Relaxed structures from a DFT study of an adlayer of atomic Ti on Si-terminated C49-TiSi2(021) (axes a < c < b)

They can include metastable forms and reference structures, such as a clean host or a free molecule. Learned potentials proposed many of the starting structures, and made any amorphous part.

A slab (Si60Ti40, net moment 3.2 μB), relaxed in rev-vdW-DF2 with the first 50 atoms held:
100
Lattice="11.7086 0 0 -1.6479 11.592 0 0 0 25" pbc="T T F"
Si 1.822 2.099 6
Si 10.859 4.418 6
Si 8.188 6.736 6
Si 5.517 9.055 6
Si 2.845 11.373 6
Si 8.806 2.053 6.371
Si 6.135 4.371 6.371
Si 3.464 6.689 6.371
Si 0.793 9.008 6.371
Si 9.83 11.326 6.371
Ti 7.108 0.096 7.026
Ti 4.437 2.414 7.026
Ti 1.766 4.732 7.026
Ti -0.906 7.051 7.026
Ti 8.132 9.369 7.026
Ti 11.299 2.226 7.299
Ti 8.627 4.544 7.299
Ti 5.956 6.863 7.299
Ti 3.285 9.181 7.299
Ti 0.614 11.499 7.299
Si 9.6 0.269 7.954
Si 6.929 2.587 7.954
Si 4.258 4.906 7.954
Si 1.586 7.224 7.954
Si -1.085 9.543 7.954
Si 4.876 0.222 8.325
Si 2.205 2.541 8.325
Si -0.466 4.859 8.325
Si 8.571 7.177 8.325
Si 5.9 9.496 8.325
Si 0.732 0.844 9.162
Si 9.77 3.162 9.162
Si 7.098 5.481 9.162
Si 4.427 7.799 9.162
Si 1.756 10.117 9.162
Si 7.717 0.797 9.533
Si 5.045 3.115 9.533
Si 2.374 5.434 9.533
Si -0.297 7.752 9.533
Si 8.74 10.07 9.533
Ti 3.347 1.158 10.188
Ti 0.676 3.477 10.188
Ti 9.713 5.795 10.188
Ti 7.042 8.114 10.188
Ti 4.371 10.432 10.188
Ti 10.209 0.97 10.46
Ti 7.538 3.289 10.46
Ti 4.866 5.607 10.46
Ti 2.195 7.926 10.46
Ti -0.476 10.244 10.46
Si 5.835 1.327 11.147
Si 3.163 3.644 11.146
Si 0.492 5.965 11.146
Si 9.531 8.282 11.146
Si 6.858 10.6 11.146
Si 1.133 1.306 11.541
Si 10.171 3.623 11.541
Si 7.499 5.943 11.541
Si 4.828 8.26 11.541
Si 2.156 10.578 11.542
Si 8.708 1.938 12.349
Si 6.036 4.257 12.349
Si 3.365 6.574 12.348
Si 0.693 8.893 12.349
Si 9.729 11.212 12.348
Si 3.909 1.806 12.666
Si 1.238 4.126 12.665
Si 10.275 6.443 12.664
Si 7.605 8.761 12.665
Si 4.932 11.08 12.666
Ti 11.241 2.157 13.426
Ti 8.569 4.477 13.426
Ti 5.896 6.796 13.426
Ti 3.228 9.111 13.424
Ti 0.553 11.433 13.424
Ti 6.479 2.068 13.546
Ti 3.805 4.384 13.545
Ti 1.135 6.706 13.546
Ti 10.174 9.023 13.546
Ti 7.5 11.339 13.545
Si 8.661 1.881 14.876
Si 5.985 4.202 14.876
Si 3.315 6.518 14.874
Si 0.642 8.835 14.882
Si 9.681 11.155 14.874
Ti 4.119 2.044 15.086
Ti 1.439 4.368 15.083
Ti 10.478 6.676 15.084
Ti 7.817 8.995 15.083
Ti 5.139 11.321 15.086
Si 2.624 11.118 15.345
Si 1.605 1.853 15.356
Si 10.635 4.16 15.357
Si 7.964 6.479 15.357
Si 5.303 8.805 15.356
Ti 10.881 1.736 16.015
Ti 8.202 4.054 16.015
Ti 5.53 6.38 16.015
Ti 2.87 8.697 16.012
Ti 0.192 11.021 16.012

A slab (Si60Ti40, net moment 3.2 μB), relaxed in rev-vdW-DF2 with the first 50 atoms held:
100
Lattice="11.7086 0 0 -1.6479 11.592 0 0 0 25" pbc="T T F"
Si 1.822 2.099 6
Si 10.859 4.418 6
Si 8.188 6.736 6
Si 5.517 9.055 6
Si 2.845 11.373 6
Si 8.806 2.053 6.371
Si 6.135 4.371 6.371
Si 3.464 6.689 6.371
Si 0.793 9.008 6.371
Si 9.83 11.326 6.371
Ti 7.108 0.096 7.026
Ti 4.437 2.414 7.026
Ti 1.766 4.732 7.026
Ti -0.906 7.051 7.026
Ti 8.132 9.369 7.026
Ti 11.299 2.226 7.299
Ti 8.627 4.544 7.299
Ti 5.956 6.863 7.299
Ti 3.285 9.181 7.299
Ti 0.614 11.499 7.299
Si 9.6 0.269 7.954
Si 6.929 2.587 7.954
Si 4.258 4.906 7.954
Si 1.586 7.224 7.954
Si -1.085 9.543 7.954
Si 4.876 0.222 8.325
Si 2.205 2.541 8.325
Si -0.466 4.859 8.325
Si 8.571 7.177 8.325
Si 5.9 9.496 8.325
Si 0.732 0.844 9.162
Si 9.77 3.162 9.162
Si 7.098 5.481 9.162
Si 4.427 7.799 9.162
Si 1.756 10.117 9.162
Si 7.717 0.797 9.533
Si 5.045 3.115 9.533
Si 2.374 5.434 9.533
Si -0.297 7.752 9.533
Si 8.74 10.07 9.533
Ti 3.347 1.158 10.188
Ti 0.676 3.477 10.188
Ti 9.713 5.795 10.188
Ti 7.042 8.114 10.188
Ti 4.371 10.432 10.188
Ti 10.209 0.97 10.46
Ti 7.538 3.289 10.46
Ti 4.866 5.607 10.46
Ti 2.195 7.926 10.46
Ti -0.476 10.244 10.46
Si 5.835 1.327 11.146
Si 3.164 3.645 11.146
Si 0.492 5.964 11.146
Si 9.53 8.282 11.145
Si 6.859 10.601 11.146
Si 1.133 1.305 11.543
Si 10.171 3.625 11.542
Si 7.5 5.943 11.542
Si 4.827 8.26 11.543
Si 2.158 10.581 11.542
Si 8.708 1.939 12.349
Si 6.037 4.258 12.349
Si 0.694 8.894 12.347
Si 3.365 6.576 12.35
Si 9.732 11.212 12.35
Si 3.911 1.807 12.666
Si 1.238 4.125 12.663
Si 10.274 6.442 12.667
Si 7.604 8.762 12.663
Si 4.933 11.081 12.666
Ti 11.24 2.161 13.425
Ti 8.567 4.474 13.428
Ti 5.9 6.795 13.425
Ti 3.223 9.116 13.426
Ti 0.558 11.429 13.426
Ti 6.478 2.068 13.544
Ti 3.806 4.387 13.547
Ti 1.135 6.703 13.545
Ti 10.172 9.022 13.545
Ti 7.502 11.341 13.547
Si 8.661 1.885 14.875
Si 5.989 4.203 14.875
Si 3.304 6.51 14.888
Si 0.648 8.841 14.87
Si 9.675 11.143 14.887
Ti 4.122 2.049 15.084
Ti 1.439 4.36 15.083
Ti 10.483 6.683 15.085
Ti 7.809 8.994 15.083
Ti 5.143 11.325 15.084
Si 1.609 1.847 15.356
Si 10.635 4.164 15.358
Si 7.969 6.48 15.358
Si 5.298 8.808 15.356
Si 2.63 11.124 15.358
Ti 10.883 1.738 16.012
Ti 8.204 4.057 16.019
Ti 5.532 6.382 16.012
Ti 2.864 8.698 16.015
Ti 0.195 11.014 16.015

A slab (Si60Ti40, net moment 0.6 μB), relaxed in rev-vdW-DF2 with the first 50 atoms held:
100
Lattice="11.7086 0 0 -1.6479 11.592 0 0 0 25" pbc="T T F"
Si 1.822 2.099 6
Si 10.859 4.418 6
Si 8.188 6.736 6
Si 5.517 9.055 6
Si 2.845 11.373 6
Si 8.806 2.053 6.371
Si 6.135 4.371 6.371
Si 3.464 6.689 6.371
Si 0.793 9.008 6.371
Si 9.83 11.326 6.371
Ti 7.108 0.096 7.026
Ti 4.437 2.414 7.026
Ti 1.766 4.732 7.026
Ti -0.906 7.051 7.026
Ti 8.132 9.369 7.026
Ti 11.299 2.226 7.299
Ti 8.627 4.544 7.299
Ti 5.956 6.863 7.299
Ti 3.285 9.181 7.299
Ti 0.614 11.499 7.299
Si 9.6 0.269 7.954
Si 6.929 2.587 7.954
Si 4.258 4.906 7.954
Si 1.586 7.224 7.954
Si -1.085 9.543 7.954
Si 4.876 0.222 8.325
Si 2.205 2.541 8.325
Si -0.466 4.859 8.325
Si 8.571 7.177 8.325
Si 5.9 9.496 8.325
Si 0.732 0.844 9.162
Si 9.77 3.162 9.162
Si 7.098 5.481 9.162
Si 4.427 7.799 9.162
Si 1.756 10.117 9.162
Si 7.717 0.797 9.533
Si 5.045 3.115 9.533
Si 2.374 5.434 9.533
Si -0.297 7.752 9.533
Si 8.74 10.07 9.533
Ti 3.347 1.158 10.188
Ti 0.676 3.477 10.188
Ti 9.713 5.795 10.188
Ti 7.042 8.114 10.188
Ti 4.371 10.432 10.188
Ti 10.209 0.97 10.46
Ti 7.538 3.289 10.46
Ti 4.866 5.607 10.46
Ti 2.195 7.926 10.46
Ti -0.476 10.244 10.46
Si 5.832 1.324 11.118
Si 3.162 3.643 11.118
Si 0.49 5.96 11.117
Si 9.527 8.279 11.116
Si 6.856 10.597 11.117
Si 1.13 1.301 11.513
Si 10.167 3.62 11.513
Si 7.496 5.938 11.514
Si 4.824 8.256 11.513
Si 2.153 10.576 11.513
Si 8.716 1.947 12.324
Si 6.046 4.267 12.326
Si 3.372 6.586 12.325
Si 0.702 8.905 12.325
Si 9.74 11.223 12.326
Si 3.929 1.828 12.761
Si 1.257 4.148 12.758
Si 10.292 6.465 12.758
Si 7.623 8.782 12.758
Si 4.952 11.101 12.759
Ti 11.267 2.188 13.393
Ti 8.593 4.505 13.393
Ti 5.922 6.825 13.392
Ti 3.252 9.144 13.393
Ti 0.581 11.462 13.394
Ti 6.486 2.076 13.499
Ti 3.814 4.396 13.499
Ti 1.141 6.713 13.496
Ti 10.179 9.031 13.495
Ti 7.51 11.347 13.496
Si 4.706 0.029 14.414
Si 2.036 2.344 14.413
Si -0.638 4.662 14.413
Si 8.398 6.978 14.414
Si 5.728 9.298 14.413
Si 8.883 2.132 14.74
Si 6.21 4.454 14.746
Si 3.531 6.777 14.743
Si 0.864 9.088 14.743
Si 9.899 11.406 14.745
Ti 7.12 0.105 15.385
Ti 4.45 2.43 15.39
Ti 1.772 4.744 15.383
Ti -0.897 7.065 15.384
Ti 8.142 9.378 15.383
Ti 9.673 0.355 16.314
Ti 7.017 2.678 16.3
Ti 4.334 5.003 16.302
Ti 1.661 7.311 16.314
Ti -1.006 9.633 16.313

A slab (Si60Ti42, net moment 2.9 μB), relaxed in rev-vdW-DF2 with the first 50 atoms held:
102
Lattice="11.7086 0 0 -1.6479 11.592 0 0 0 25" pbc="T T F"
Si 1.822 2.099 6
Si 10.859 4.418 6
Si 8.188 6.736 6
Si 5.517 9.055 6
Si 2.845 11.373 6
Si 8.806 2.053 6.371
Si 6.135 4.371 6.371
Si 3.464 6.689 6.371
Si 0.793 9.008 6.371
Si 9.83 11.326 6.371
Ti 7.108 0.096 7.026
Ti 4.437 2.414 7.026
Ti 1.766 4.732 7.026
Ti -0.906 7.051 7.026
Ti 8.132 9.369 7.026
Ti 11.299 2.226 7.299
Ti 8.627 4.544 7.299
Ti 5.956 6.863 7.299
Ti 3.285 9.181 7.299
Ti 0.614 11.499 7.299
Si 9.6 0.269 7.954
Si 6.929 2.587 7.954
Si 4.258 4.906 7.954
Si 1.586 7.224 7.954
Si -1.085 9.543 7.954
Si 4.876 0.222 8.325
Si 2.205 2.541 8.325
Si -0.466 4.859 8.325
Si 8.571 7.177 8.325
Si 5.9 9.496 8.325
Si 0.732 0.844 9.162
Si 9.77 3.162 9.162
Si 7.098 5.481 9.162
Si 4.427 7.799 9.162
Si 1.756 10.117 9.162
Si 7.717 0.797 9.533
Si 5.045 3.115 9.533
Si 2.374 5.434 9.533
Si -0.297 7.752 9.533
Si 8.74 10.07 9.533
Ti 3.347 1.158 10.188
Ti 0.676 3.477 10.188
Ti 9.713 5.795 10.188
Ti 7.042 8.114 10.188
Ti 4.371 10.432 10.188
Ti 10.209 0.97 10.46
Ti 7.538 3.289 10.46
Ti 4.866 5.607 10.46
Ti 2.195 7.926 10.46
Ti -0.476 10.244 10.46
Si 5.847 1.326 11.11
Si 3.162 3.657 11.11
Si 0.48 5.977 11.106
Si 9.526 8.278 11.069
Si 6.873 10.59 11.106
Si 1.133 1.313 11.525
Si 10.165 3.616 11.53
Si 7.485 5.926 11.515
Si 4.821 8.255 11.53
Si 2.164 10.58 11.525
Si 0.69 8.889 12.257
Si 9.727 11.208 12.257
Si 8.738 1.963 12.39
Si 6.046 4.268 12.369
Si 3.385 6.609 12.39
Si 3.957 1.861 12.677
Si 1.267 4.198 12.695
Si 10.255 6.5 12.732
Si 7.664 8.749 12.732
Si 5.002 11.119 12.695
Ti 8.571 4.498 13.449
Ti 5.918 6.801 13.449
Ti 10.178 9.029 13.439
Ti 6.478 2.049 13.528
Ti 11.264 2.182 13.482
Ti 3.788 4.383 13.528
Ti 1.121 6.716 13.504
Ti 3.246 9.141 13.482
Ti 7.515 11.328 13.504
Ti 0.597 11.48 13.454
Si 4.782 0.021 14.267
Si 2.019 2.419 14.267
Si 11.015 4.78 14.304
Si 5.854 9.26 14.304
Si 8.415 6.998 14.447
Si 0.776 9.085 14.586
Si 9.909 11.32 14.586
Si 6.121 4.355 14.771
Si 8.723 2.09 14.904
Si 3.512 6.612 14.905
Ti 4.261 2.211 15.246
Ti 1.557 4.669 15.353
Ti -0.862 7.174 15.393
Ti 8.247 9.43 15.393
Ti 5.426 11.473 15.353
Ti 1.125 1.176 16.233
Ti 10.798 3.1 16.153
Ti 4.221 8.808 16.153
Ti 2.03 10.553 16.233
Ti 10.119 0.511 16.366
Ti 1.753 7.772 16.366
Ti -0.738 9.942 16.352

A slab (Si60Ti42, net moment 4.8 μB), relaxed in rev-vdW-DF2 with the first 50 atoms held:
102
Lattice="11.7086 0 0 -1.6479 11.592 0 0 0 25" pbc="T T F"
Si 1.822 2.099 6
Si 10.859 4.418 6
Si 8.188 6.736 6
Si 5.517 9.055 6
Si 2.845 11.373 6
Si 8.806 2.053 6.371
Si 6.135 4.371 6.371
Si 3.464 6.689 6.371
Si 0.793 9.008 6.371
Si 9.83 11.326 6.371
Ti 7.108 0.096 7.026
Ti 4.437 2.414 7.026
Ti 1.766 4.732 7.026
Ti -0.906 7.051 7.026
Ti 8.132 9.369 7.026
Ti 11.299 2.226 7.299
Ti 8.627 4.544 7.299
Ti 5.956 6.863 7.299
Ti 3.285 9.181 7.299
Ti 0.614 11.499 7.299
Si 9.6 0.269 7.954
Si 6.929 2.587 7.954
Si 4.258 4.906 7.954
Si 1.586 7.224 7.954
Si -1.085 9.543 7.954
Si 4.876 0.222 8.325
Si 2.205 2.541 8.325
Si -0.466 4.859 8.325
Si 8.571 7.177 8.325
Si 5.9 9.496 8.325
Si 0.732 0.844 9.162
Si 9.77 3.162 9.162
Si 7.098 5.481 9.162
Si 4.427 7.799 9.162
Si 1.756 10.117 9.162
Si 7.717 0.797 9.533
Si 5.045 3.115 9.533
Si 2.374 5.434 9.533
Si -0.297 7.752 9.533
Si 8.74 10.07 9.533
Ti 3.347 1.158 10.188
Ti 0.676 3.477 10.188
Ti 9.713 5.795 10.188
Ti 7.042 8.114 10.188
Ti 4.371 10.432 10.188
Ti 10.209 0.97 10.46
Ti 7.538 3.289 10.46
Ti 4.866 5.607 10.46
Ti 2.195 7.926 10.46
Ti -0.476 10.244 10.46
Si 5.842 1.335 11.117
Si 3.151 3.65 11.11
Si 0.477 5.972 11.094
Si 9.54 8.268 11.094
Si 6.865 10.589 11.109
Si 1.136 1.304 11.524
Si 10.161 3.615 11.523
Si 7.491 5.932 11.523
Si 4.826 8.263 11.524
Si 2.164 10.588 11.525
Si 3.364 6.585 12.286
Si 0.703 8.904 12.274
Si 9.741 11.213 12.286
Si 8.731 1.957 12.379
Si 6.051 4.282 12.379
Si 3.949 1.857 12.724
Si 1.216 4.192 12.732
Si 7.674 8.749 12.732
Si 4.978 11.126 12.724
Si 10.289 6.458 12.768
Ti 11.252 2.182 13.438
Ti 8.595 4.507 13.441
Ti 5.919 6.809 13.439
Ti 6.481 2.07 13.536
Ti 3.788 4.4 13.494
Ti 1.132 6.723 13.465
Ti 10.191 9.022 13.465
Ti 3.25 9.179 13.478
Ti 7.518 11.324 13.494
Ti 0.616 11.465 13.477
Si 1.993 2.431 14.255
Si 5.821 9.27 14.254
Si 4.801 0.135 14.351
Si -0.633 4.679 14.468
Si 8.416 6.987 14.467
Si 3.493 6.759 14.645
Si 0.802 9.019 14.628
Si 9.895 11.365 14.645
Si 8.763 2.069 14.836
Si 6.158 4.329 14.836
Ti 4.216 2.445 15.4
Ti 1.835 4.793 15.391
Ti -0.871 7.091 15.366
Ti 8.182 9.445 15.391
Ti 5.523 11.473 15.4
Ti 1.532 0.899 16.204
Ti 4.371 8.598 16.204
Ti 2.078 10.49 16.24
Ti 1.928 7.631 16.344
Ti -0.731 9.936 16.344
Ti 9.913 0.38 16.354
Ti 4.325 5.231 16.353

A slab (Si60Ti42, net moment 4 μB), relaxed in rev-vdW-DF2 with the first 50 atoms held:
102
Lattice="11.7086 0 0 -1.6479 11.592 0 0 0 25" pbc="T T F"
Si 1.822 2.099 6
Si 10.859 4.418 6
Si 8.188 6.736 6
Si 5.517 9.055 6
Si 2.845 11.373 6
Si 8.806 2.053 6.371
Si 6.135 4.371 6.371
Si 3.464 6.689 6.371
Si 0.793 9.008 6.371
Si 9.83 11.326 6.371
Ti 7.108 0.096 7.026
Ti 4.437 2.414 7.026
Ti 1.766 4.732 7.026
Ti -0.906 7.051 7.026
Ti 8.132 9.369 7.026
Ti 11.299 2.226 7.299
Ti 8.627 4.544 7.299
Ti 5.956 6.863 7.299
Ti 3.285 9.181 7.299
Ti 0.614 11.499 7.299
Si 9.6 0.269 7.954
Si 6.929 2.587 7.954
Si 4.258 4.906 7.954
Si 1.586 7.224 7.954
Si -1.085 9.543 7.954
Si 4.876 0.222 8.325
Si 2.205 2.541 8.325
Si -0.466 4.859 8.325
Si 8.571 7.177 8.325
Si 5.9 9.496 8.325
Si 0.732 0.844 9.162
Si 9.77 3.162 9.162
Si 7.098 5.481 9.162
Si 4.427 7.799 9.162
Si 1.756 10.117 9.162
Si 7.717 0.797 9.533
Si 5.045 3.115 9.533
Si 2.374 5.434 9.533
Si -0.297 7.752 9.533
Si 8.74 10.07 9.533
Ti 3.347 1.158 10.188
Ti 0.676 3.477 10.188
Ti 9.713 5.795 10.188
Ti 7.042 8.114 10.188
Ti 4.371 10.432 10.188
Ti 10.209 0.97 10.46
Ti 7.538 3.289 10.46
Ti 4.866 5.607 10.46
Ti 2.195 7.926 10.46
Ti -0.476 10.244 10.46
Si 5.835 1.311 11.091
Si 3.18 3.631 11.094
Si 0.497 5.967 11.11
Si 9.518 8.295 11.118
Si 6.848 10.609 11.115
Si 1.129 1.299 11.521
Si 10.163 3.616 11.518
Si 7.509 5.953 11.529
Si 4.825 8.26 11.529
Si 2.142 10.566 11.522
Si 8.689 1.925 12.254
Si 6.048 4.27 12.284
Si 3.383 6.593 12.341
Si 0.706 8.911 12.388
Si 9.757 11.246 12.377
Si 3.958 1.8 12.739
Si 1.304 4.147 12.697
Si 10.31 6.489 12.71
Si 7.599 8.826 12.73
Si 4.935 11.096 12.769
Ti 3.224 9.148 13.431
Ti 0.57 11.462 13.446
Ti 6.473 2.074 13.452
Ti 11.248 2.171 13.456
Ti 3.821 4.382 13.476
Ti 8.615 4.52 13.469
Ti 1.14 6.69 13.526
Ti 5.944 6.825 13.456
Ti 10.149 9.029 13.509
Ti 7.505 11.359 13.504
Si -0.539 4.636 14.223
Si 2.119 2.376 14.278
Si 8.44 7.061 14.332
Si 4.7 0.053 14.463
Si 5.622 9.293 14.514
Si 8.79 2.123 14.583
Si 6.163 4.396 14.643
Si 3.546 6.73 14.763
Si 0.685 9.055 14.854
Si 9.918 11.238 14.899
Ti 8.009 9.381 15.3
Ti 7.134 0.171 15.354
Ti 4.471 2.501 15.393
Ti 1.789 4.677 15.431
Ti -0.943 6.811 15.37
Ti 0.531 1.824 16.129
Ti 10.029 3.648 16.21
Ti 7.757 5.551 16.225
Ti 9.806 0.801 16.335
Ti 7.265 2.976 16.344
Ti 1.65 7.219 16.296
Ti 4.548 5.063 16.364

A slab (Si60Ti45, net moment 6.1 μB), relaxed in rev-vdW-DF2 with the first 50 atoms held:
105
Lattice="11.7086 0 0 -1.6479 11.592 0 0 0 25" pbc="T T F"
Si 1.822 2.099 6
Si 10.859 4.418 6
Si 8.188 6.736 6
Si 5.517 9.055 6
Si 2.845 11.373 6
Si 8.806 2.053 6.371
Si 6.135 4.371 6.371
Si 3.464 6.689 6.371
Si 0.793 9.008 6.371
Si 9.83 11.326 6.371
Ti 7.108 0.096 7.026
Ti 4.437 2.414 7.026
Ti 1.766 4.732 7.026
Ti -0.906 7.051 7.026
Ti 8.132 9.369 7.026
Ti 11.299 2.226 7.299
Ti 8.627 4.544 7.299
Ti 5.956 6.863 7.299
Ti 3.285 9.181 7.299
Ti 0.614 11.499 7.299
Si 9.6 0.269 7.954
Si 6.929 2.587 7.954
Si 4.258 4.906 7.954
Si 1.586 7.224 7.954
Si -1.085 9.543 7.954
Si 4.876 0.222 8.325
Si 2.205 2.541 8.325
Si -0.466 4.859 8.325
Si 8.571 7.177 8.325
Si 5.9 9.496 8.325
Si 0.732 0.844 9.162
Si 9.77 3.162 9.162
Si 7.098 5.481 9.162
Si 4.427 7.799 9.162
Si 1.756 10.117 9.162
Si 7.717 0.797 9.533
Si 5.045 3.115 9.533
Si 2.374 5.434 9.533
Si -0.297 7.752 9.533
Si 8.74 10.07 9.533
Ti 3.347 1.158 10.188
Ti 0.676 3.477 10.188
Ti 9.713 5.795 10.188
Ti 7.042 8.114 10.188
Ti 4.371 10.432 10.188
Ti 10.209 0.97 10.46
Ti 7.538 3.289 10.46
Ti 4.866 5.607 10.46
Ti 2.195 7.926 10.46
Ti -0.476 10.244 10.46
Si 5.834 1.327 11.102
Si 3.165 3.644 11.1
Si 0.491 5.964 11.1
Si 9.53 8.281 11.102
Si 6.859 10.601 11.1
Si 1.139 1.307 11.535
Si 10.171 3.63 11.535
Si 7.501 5.944 11.537
Si 4.83 8.264 11.534
Si 2.158 10.582 11.537
Si 8.72 1.958 12.309
Si 6.049 4.271 12.311
Si 3.378 6.59 12.301
Si 0.705 8.909 12.31
Si 9.749 11.228 12.31
Si 3.936 1.836 12.741
Si 1.268 4.159 12.737
Si 10.301 6.474 12.742
Si 7.633 8.795 12.739
Si 4.963 11.114 12.74
Ti 6.479 2.066 13.491
Ti 11.269 2.191 13.49
Ti 3.806 4.391 13.488
Ti 8.596 4.516 13.514
Ti 1.14 6.704 13.487
Ti 5.928 6.827 13.501
Ti 10.171 9.024 13.491
Ti 3.253 9.149 13.501
Ti 7.508 11.349 13.489
Ti 0.59 11.464 13.513
Si 4.788 0.095 14.348
Si 2.084 2.433 14.337
Si -0.555 4.724 14.335
Si 5.794 9.373 14.328
Si 8.457 7.072 14.35
Si 8.813 2.05 14.682
Si 6.112 4.356 14.687
Si 3.467 6.694 14.666
Si 0.782 8.983 14.685
Si 9.827 11.332 14.683
Ti 7.159 0.107 15.444
Ti 4.414 2.408 15.443
Ti 1.808 4.781 15.445
Ti -0.906 7.03 15.443
Ti 8.136 9.421 15.445
Ti 1.268 1.027 16.25
Ti 9.875 3.719 16.248
Ti 4.737 8.163 16.249
Ti 7.509 5.751 16.256
Ti 1.971 10.558 16.255
Ti 9.961 0.685 16.392
Ti 7.271 2.968 16.382
Ti 4.6 5.343 16.387
Ti 1.967 7.625 16.388
Ti -0.753 9.934 16.382

A slab (Si60Ti45, net moment 7 μB), relaxed in rev-vdW-DF2 with the first 50 atoms held:
105
Lattice="11.7086 0 0 -1.6479 11.592 0 0 0 25" pbc="T T F"
Si 1.822 2.099 6
Si 10.859 4.418 6
Si 8.188 6.736 6
Si 5.517 9.055 6
Si 2.845 11.373 6
Si 8.806 2.053 6.371
Si 6.135 4.371 6.371
Si 3.464 6.689 6.371
Si 0.793 9.008 6.371
Si 9.83 11.326 6.371
Ti 7.108 0.096 7.026
Ti 4.437 2.414 7.026
Ti 1.766 4.732 7.026
Ti -0.906 7.051 7.026
Ti 8.132 9.369 7.026
Ti 11.299 2.226 7.299
Ti 8.627 4.544 7.299
Ti 5.956 6.863 7.299
Ti 3.285 9.181 7.299
Ti 0.614 11.499 7.299
Si 9.6 0.269 7.954
Si 6.929 2.587 7.954
Si 4.258 4.906 7.954
Si 1.586 7.224 7.954
Si -1.085 9.543 7.954
Si 4.876 0.222 8.325
Si 2.205 2.541 8.325
Si -0.466 4.859 8.325
Si 8.571 7.177 8.325
Si 5.9 9.496 8.325
Si 0.732 0.844 9.162
Si 9.77 3.162 9.162
Si 7.098 5.481 9.162
Si 4.427 7.799 9.162
Si 1.756 10.117 9.162
Si 7.717 0.797 9.533
Si 5.045 3.115 9.533
Si 2.374 5.434 9.533
Si -0.297 7.752 9.533
Si 8.74 10.07 9.533
Ti 3.347 1.158 10.188
Ti 0.676 3.477 10.188
Ti 9.713 5.795 10.188
Ti 7.042 8.114 10.188
Ti 4.371 10.432 10.188
Ti 10.209 0.97 10.46
Ti 7.538 3.289 10.46
Ti 4.866 5.607 10.46
Ti 2.195 7.926 10.46
Ti -0.476 10.244 10.46
Si 5.844 1.322 11.127
Si 3.177 3.66 11.144
Si 0.487 5.972 11.127
Si 9.521 8.284 11.092
Si 6.861 10.592 11.091
Si 1.142 1.316 11.533
Si 10.175 3.604 11.52
Si 7.503 5.915 11.496
Si 4.799 8.261 11.497
Si 2.136 10.582 11.52
Si 8.704 1.911 12.278
Si 0.667 8.887 12.279
Si 9.743 11.227 12.293
Si 6.073 4.278 12.398
Si 3.381 6.615 12.398
Si 3.967 1.858 12.744
Si 1.281 4.189 12.743
Si 10.284 6.494 12.726
Si 7.623 8.782 12.718
Si 4.982 11.095 12.725
Ti 5.918 6.818 13.335
Ti 8.597 4.471 13.425
Ti 3.218 9.141 13.426
Ti 6.49 2.065 13.54
Ti 11.294 2.205 13.49
Ti 1.131 6.716 13.54
Ti 10.137 9.028 13.481
Ti 7.511 11.306 13.48
Ti 0.593 11.493 13.491
Ti 3.833 4.417 13.569
Si 2.109 2.431 14.349
Si 10.992 4.794 14.37
Si 8.39 7.077 14.392
Si 5.827 9.302 14.391
Si 3.198 11.558 14.368
Si 8.883 2.042 14.613
Si 0.774 9.085 14.613
Si 9.836 11.335 14.656
Si 6.133 4.42 14.968
Si 3.514 6.695 14.968
Ti 4.44 2.229 15.374
Ti 1.582 4.709 15.374
Ti 7.239 0.132 15.451
Ti -0.887 7.191 15.45
Ti 8.194 9.439 15.518
Ti 6.079 7.002 15.933
Ti 8.433 5.245 16.141
Ti 4.01 9.09 16.141
Ti 1.04 1.212 16.255
Ti 10.366 3.285 16.265
Ti 1.8 10.724 16.267
Ti 9.918 0.659 16.373
Ti 7.454 2.776 16.446
Ti 1.7 7.771 16.446
Ti -0.74 9.919 16.372
